Relaxed structures from a DFT study of these cases:
- the reaction Ru(tmm)(CO)3 → Ru(tmm)(CO)2* + CO (Ru(tmm)(CO)3 = tricarbonyl(trimethylenemethane)ruthenium) at a full inhibitor layer of bis(dimethylamino)dimethylsilane (bound by SiMe2(NMe2)2 + H* → SiC4H12N* + C2H7N; 1.8 per nm²), less one molecule per cell, on amorphous Al2O3 with 7.2 OH per nm²
- tricarbonyl(trimethylenemethane)ruthenium adsorbed on a full inhibitor layer of bis(dimethylamino)dimethylsilane (bound by SiMe2(NMe2)2 + H* → SiC4H12N* + C2H7N; 1.8 per nm²), less one molecule per cell, on amorphous Al2O3 with 7.2 OH per nm²
- the reaction O-H* + Ru(tmm)(CO)3 → O-Ru(CO)3(tmm·H)* (Ru(tmm)(CO)3 = tricarbonyl(trimethylenemethane)ruthenium) at a full inhibitor layer of bis(dimethylamino)dimethylsilane (bound by SiMe2(NMe2)2 + H* → SiC4H12N* + C2H7N; 1.8 per nm²), less one molecule per cell, on amorphous Al2O3 with 7.2 OH per nm²
- the reaction [C4H12NSi]* + Ru(tmm)(CO)3 → [C4H12NSi]Ru(tmm)(CO)2* + CO (Ru(tmm)(CO)3 = tricarbonyl(trimethylenemethane)ruthenium) at a full inhibitor layer of bis(dimethylamino)dimethylsilane (bound by SiMe2(NMe2)2 + H* → SiC4H12N* + C2H7N; 1.8 per nm²), less one molecule per cell, on amorphous Al2O3 with 7.2 OH per nm²
- the reaction Ru(tmm)(CO)3 → Ru(tmm)(CO)2* + CO (Ru(tmm)(CO)3 = tricarbonyl(trimethylenemethane)ruthenium) at a full inhibitor layer of bis(dimethylamino)dimethylsilane (bound by SiMe2(NMe2)2 + H* → SiC4H12N* + C2H7N; 1.8 per nm²) on amorphous Al2O3 with 7.2 OH per nm²
- the reaction O-H* + Ru(tmm)(CO)3 → O-Ru(CO)3(tmm·H)* (Ru(tmm)(CO)3 = tricarbonyl(trimethylenemethane)ruthenium) at a full inhibitor layer of bis(dimethylamino)dimethylsilane (bound by SiMe2(NMe2)2 + H* → SiC4H12N* + C2H7N; 1.8 per nm²) on amorphous Al2O3 with 7.2 OH per nm²
- tricarbonyl(trimethylenemethane)ruthenium adsorbed on a full inhibitor layer of bis(dimethylamino)dimethylsilane (bound by SiMe2(NMe2)2 + H* → SiC4H12N* + C2H7N; 1.8 per nm²) on amorphous Al2O3 with 7.2 OH per nm²
- the reaction [C4H12NSi]* + Ru(tmm)(CO)3 → [C4H12NSi]Ru(tmm)(CO)2* + CO (Ru(tmm)(CO)3 = tricarbonyl(trimethylenemethane)ruthenium) at a full inhibitor layer of bis(dimethylamino)dimethylsilane (bound by SiMe2(NMe2)2 + H* → SiC4H12N* + C2H7N; 1.8 per nm²) on amorphous Al2O3 with 7.2 OH per nm²

They can include metastable forms and reference structures, such as a clean host or a free molecule. Learned potentials proposed many of the starting structures, and made any amorphous part.

A slab (Al36C11H31NO64RuSi), relaxed in r2SCAN+rVV10 with the first 52 atoms held:
145
Lattice="10.3634 0 0 -0.0736 10.699 0 0 0 30" pbc="T T F"
H 0.559 4.656 6
H 9.607 0.713 6.199
H 5.632 10.403 6.731
O 0.467 5.129 6.829
O 9.748 10.666 6.761
H 9.216 6.821 7.071
O 5.081 10.394 7.52
H 5.85 3.325 7.611
H 1.074 0.032 7.696
O 8.667 6.339 7.703
O 9.895 2.857 7.856
O 7.309 9.059 7.923
O 7.394 1.112 8.008
O 5.21 2.731 8.013
O 2.407 3.369 8.13
Al 9.449 4.684 8.081
Al 1.776 5.05 8.104
O 2.843 6.349 8.106
Al 8.641 10.293 8.097
O 1.708 0.529 8.281
Al 1.059 2.227 8.485
Al 5.694 1.061 8.626
O 7.882 4.029 8.639
O 9.609 8.793 8.656
Al 8.473 2.212 8.85
Al 5.698 9.097 8.78
Al 8.071 7.672 8.858
O 3.776 9.044 9.201
Al 3.864 3.176 9.336
O 0.419 4.942 9.326
O 9.387 0.712 9.424
Al 3.141 7.388 9.432
O 4.031 1.361 9.509
O 6.329 7.542 9.528
Al 2.936 10.63 9.5
O 5.972 10.427 9.972
Al 6.879 4.149 10.114
O 0.801 2.328 10.245
O 5.134 4.168 10.174
Al 10.305 8.272 10.16
O 1.593 7.613 10.329
O 9.011 7.104 10.36
O 7.605 2.534 10.503
O 2.728 4.054 10.619
Al 0.226 0.58 10.739
O 4.096 6.629 10.674
Al 0.954 4.024 10.781
O 1.936 10.629 10.955
O 7.274 5.504 11.122
Al 5.875 6.843 11.183
O 9.971 9.604 11.252
Al 4.009 4.947 11.604
Al 5.885 10.123 11.643
Al 8.891 5.933 11.7
O 10.056 4.549 11.954
Al 8.013 1.817 12.088
Al 1.989 7.272 12.085
O 9.743 1.328 12.215
O 6.372 8.447 12.188
O 4.387 10.525 12.513
O 6.894 0.549 12.57
O 2.477 5.652 12.567
O 5.238 5.967 12.615
O 0.269 7.426 12.664
Al 2.547 10.397 12.687
O 4.511 3.567 12.773
Al 10.097 9.128 12.898
O 2.723 8.537 13.076
O 7.627 3.12 13.182
O 2.311 1.425 13.319
O 8.616 5.931 13.511
O 0.872 10.234 13.54
Al 0.395 1.216 13.717
Al 3.493 2.583 13.839
Al 6.008 3.327 13.784
Al 9.681 4.366 13.813
Al 7.069 8.505 13.864
O 8.819 8.619 13.962
Al 5.342 0.217 14.058
O 0.314 2.926 14.331
Al 2.271 5.355 14.309
Al 5.135 6.139 14.315
O 5.068 1.899 14.495
O 0.553 5.524 14.537
Al 9.958 7.046 14.458
H 1.251 3.255 14.657
O 2.636 3.746 14.802
O 6.494 7.144 14.798
O 6.63 9.985 14.775
O 6.045 4.714 14.918
O 3.501 6.572 14.864
O 3.914 9.909 14.936
O 9.41 0.936 14.955
Al 2.846 8.325 14.956
Al 7.642 5.634 15.094
O 0.977 8.067 15.184
O 8.652 4.144 15.338
Al 8.04 10.651 15.66
Al 9.118 2.522 15.891
O 8.859 6.743 15.944
H 3.983 10.072 15.89
H 0.778 8.415 16.062
O 2.176 1.012 16.444
O 7.588 1.551 16.358
H 8.573 7.588 16.351
O 2.979 8.449 16.754
O 8.492 9.402 16.783
C 1.395 0.35 16.923
H 6.856 1.71 16.956
H 2.801 5.135 17.093
O 10.069 2.552 17.323
H 1.286 6.014 17.316
O 5.172 0.261 17.388
H 5.291 6.192 17.361
H 0.227 3.328 17.529
H 8.943 9.659 17.59
C 2.273 5.829 17.753
H 5.723 7.831 17.866
Si 3.271 7.411 17.95
C 5.08 6.979 18.093
C 4.6 10.511 18.343
H 1.093 9.178 18.563
H 2.122 5.299 18.696
H 5.368 6.585 19.069
H 0.672 7.562 19.202
H 2.461 1.721 19.252
C 1.252 8.477 19.38
N 2.696 8.173 19.502
H 1.299 0.527 20.013
C 2.309 0.917 19.962
Ru 3.886 10.065 19.987
H 4.688 2.072 20.196
H 0.891 8.928 20.305
H 2.215 6.364 20.537
C 2.857 7.245 20.647
C 5.415 9.146 20.59
H 3.893 6.922 20.732
C 4.492 1.276 20.904
O 6.406 8.705 20.979
C 3.127 0.886 21.131
H 2.586 7.757 21.569
H 5.199 1.192 21.72
C 2.901 10.457 21.989
H 1.915 10.02 22.099
H 3.562 10.356 22.842

A slab (Al36C10H31NO63RuSi), relaxed in r2SCAN+rVV10 with the first 52 atoms held:
143
Lattice="10.3634 0 0 -0.0736 10.699 0 0 0 30" pbc="T T F"
H 0.559 4.656 6
H 9.607 0.713 6.199
H 5.632 10.403 6.731
O 0.467 5.129 6.829
O 9.748 10.666 6.761
H 9.216 6.821 7.071
O 5.081 10.394 7.52
H 5.85 3.325 7.611
H 1.074 0.032 7.696
O 8.667 6.339 7.703
O 9.895 2.857 7.856
O 7.309 9.059 7.923
O 7.394 1.112 8.008
O 5.21 2.731 8.013
O 2.407 3.369 8.13
Al 9.449 4.684 8.081
Al 1.776 5.05 8.104
O 2.843 6.349 8.106
Al 8.641 10.293 8.097
O 1.708 0.529 8.281
Al 1.059 2.227 8.485
Al 5.694 1.061 8.626
O 7.882 4.029 8.639
O 9.609 8.793 8.656
Al 8.473 2.212 8.85
Al 5.698 9.097 8.78
Al 8.071 7.672 8.858
O 3.776 9.044 9.201
Al 3.864 3.176 9.336
O 0.419 4.942 9.326
O 9.387 0.712 9.424
Al 3.141 7.388 9.432
O 4.031 1.361 9.509
O 6.329 7.542 9.528
Al 2.936 10.63 9.5
O 5.972 10.427 9.972
Al 6.879 4.149 10.114
O 0.801 2.328 10.245
O 5.134 4.168 10.174
Al 10.305 8.272 10.16
O 1.593 7.613 10.329
O 9.011 7.104 10.36
O 7.605 2.534 10.503
O 2.728 4.054 10.619
Al 0.226 0.58 10.739
O 4.096 6.629 10.674
Al 0.954 4.024 10.781
O 1.936 10.629 10.955
O 7.274 5.504 11.122
Al 5.875 6.843 11.183
O 9.971 9.604 11.252
Al 4.009 4.947 11.604
Al 5.89 10.123 11.643
Al 8.892 5.933 11.7
O 10.055 4.547 11.952
Al 8.018 1.82 12.087
Al 1.985 7.266 12.083
O 9.746 1.33 12.211
O 6.375 8.446 12.188
O 4.388 10.526 12.506
O 6.892 0.558 12.567
O 2.476 5.648 12.57
O 5.235 5.971 12.621
O 0.26 7.418 12.658
Al 2.551 10.396 12.687
O 4.513 3.568 12.771
Al 10.095 9.122 12.898
O 2.724 8.532 13.068
O 7.634 3.127 13.18
O 2.314 1.423 13.333
O 8.61 5.925 13.513
O 0.876 10.227 13.531
Al 0.397 1.207 13.714
Al 3.495 2.589 13.839
Al 6.012 3.329 13.781
Al 9.673 4.357 13.81
Al 7.063 8.499 13.868
O 8.816 8.619 13.97
Al 5.338 0.225 14.051
O 0.309 2.919 14.328
Al 2.268 5.353 14.313
Al 5.128 6.14 14.324
O 5.071 1.907 14.497
O 0.548 5.515 14.533
Al 9.952 7.035 14.456
H 1.241 3.249 14.66
O 2.636 3.744 14.811
O 6.49 7.141 14.808
O 6.621 9.986 14.762
O 9.408 0.919 14.93
O 6.042 4.712 14.92
O 3.491 6.576 14.873
Al 2.834 8.336 14.941
O 3.884 9.957 14.917
Al 7.64 5.622 15.097
O 0.963 8.063 15.171
O 8.654 4.131 15.344
Al 8.042 10.641 15.642
Al 9.148 2.503 15.879
O 8.855 6.734 15.945
H 3.923 10.093 15.878
H 0.729 8.468 16.015
H 8.569 7.586 16.337
O 7.615 1.537 16.361
O 2.977 8.529 16.713
O 8.537 9.39 16.753
H 6.883 1.697 16.959
H 2.426 5.463 17.226
O 10.135 2.483 17.282
O 5.388 0.137 17.441
H 0.295 3.244 17.529
H 0.916 6.29 17.6
H 8.522 9.585 17.691
C 1.941 6.13 17.946
H 1.066 9.859 17.87
H 4.984 6.352 17.973
Si 2.972 7.692 18.081
C 4.605 10.614 18.34
H 2.767 2.191 18.374
H 5.409 7.984 18.502
H 0.227 8.412 18.505
C 4.679 7.183 18.619
C 0.888 9.254 18.756
H 1.9 5.583 18.891
H 1.252 1.345 18.952
C 2.294 1.576 19.133
N 2.172 8.77 19.309
H 0.378 9.873 19.497
H 4.726 6.823 19.648
H 4.714 2.429 19.834
Ru 3.511 10.55 19.826
H 1.128 7.244 20.375
C 2.786 1.655 20.469
C 4.212 1.808 20.568
C 1.878 8.022 20.554
H 2.786 7.559 20.936
C 4.675 9.551 20.921
H 1.186 0.464 21.308
H 1.501 8.707 21.313
C 2.231 0.734 21.408
H 4.671 1.783 21.549
O 5.454 9.051 21.609
H 2.632 0.711 22.414
